Relaxed surfaces of La2Sc2SiSnO (C2/m)

Miller indices refer to the conventional cell with roughly a = 17.3 Å, b = 4.4 Å, c = 8.8 Å, beta = 104.9°. A slab's termination, or an adsorbate's site, needn't be the most stable one. Unless it was free, the lattice is the bulk crystal's, which may come from another functional.

A (100) slab (4 La, 2 O, 4 Sc, 2 Si and 2 Sn atoms), relaxed in RPBE:
14
Lattice="4.421 0 0 0 8.9056 0 0 0 21.4961" pbc="T T F"
La 0 0.104 8.008
La 0 4.167 8.008
Sn 2.21 6.589 8.474
Si 2.21 2.135 8.896
O 0 4.361 10.748
Sc 2.21 4.361 10.748
Sc 0 6.588 10.729
O 0 8.814 10.748
Sc 2.21 8.814 10.748
Sc 0 2.135 10.767
Si 2.21 6.587 12.6
Sn 2.21 2.134 13.022
La 0 4.555 13.488
La 0 8.618 13.488

A (100) slab with N added as an adsorbate (8 La, 1 N, 4 O, 8 Sc, 4 Si and 4 Sn atoms), relaxed in RPBE with the first 20 atoms held:
29
Lattice="8.842 0 0 0 8.9056 0 0 0 21.4961" pbc="T T F"
La 0 0.104 6.758
La 4.421 0.104 6.758
La 0 4.167 6.758
La 4.421 4.167 6.758
Sn 2.21 6.589 7.224
Sn 6.631 6.589 7.224
Si 2.21 2.135 7.646
Si 6.631 2.135 7.646
Sc 0 2.135 9.517
Sc 4.421 2.135 9.517
O 0 4.361 9.498
Sc 2.21 4.361 9.498
O 4.421 4.361 9.498
Sc 6.631 4.361 9.498
Sc 0 6.588 9.479
Sc 4.421 6.588 9.479
O 0 8.814 9.498
Sc 2.21 8.814 9.498
O 4.421 8.814 9.498
Sc 6.631 8.814 9.498
Si 2.215 6.588 11.245
Si 6.633 6.588 11.376
Sn 2.219 2.135 11.773
Sn 6.658 2.134 11.797
La 4.414 4.551 12.255
La 4.414 8.624 12.256
La 0.197 4.723 12.39
La 0.196 8.453 12.389
N 1.579 6.586 12.955

A (100) slab with N added as an adsorbate (8 La, 1 N, 4 O, 8 Sc, 4 Si and 4 Sn atoms), relaxed in RPBE with the first 20 atoms held:
29
Lattice="8.842 0 0 0 8.9056 0 0 0 21.4961" pbc="T T F"
La 0 0.104 6.758
La 4.421 0.104 6.758
La 0 4.167 6.758
La 4.421 4.167 6.758
Sn 2.21 6.589 7.224
Sn 6.631 6.589 7.224
Si 2.21 2.135 7.646
Si 6.631 2.135 7.646
Sc 0 2.135 9.517
Sc 4.421 2.135 9.517
O 0 4.361 9.498
Sc 2.21 4.361 9.498
O 4.421 4.361 9.498
Sc 6.631 4.361 9.498
Sc 0 6.588 9.479
Sc 4.421 6.588 9.479
O 0 8.814 9.498
Sc 2.21 8.814 9.498
O 4.421 8.814 9.498
Sc 6.631 8.814 9.498
Si 6.631 6.558 11.219
Si 2.21 6.572 11.386
Sn 2.21 2.107 11.811
Sn 6.631 2.143 11.765
La 4.443 4.565 12.259
La 8.82 4.565 12.259
La 4.678 8.445 12.415
La 8.585 8.445 12.415
N 6.631 7.102 12.956
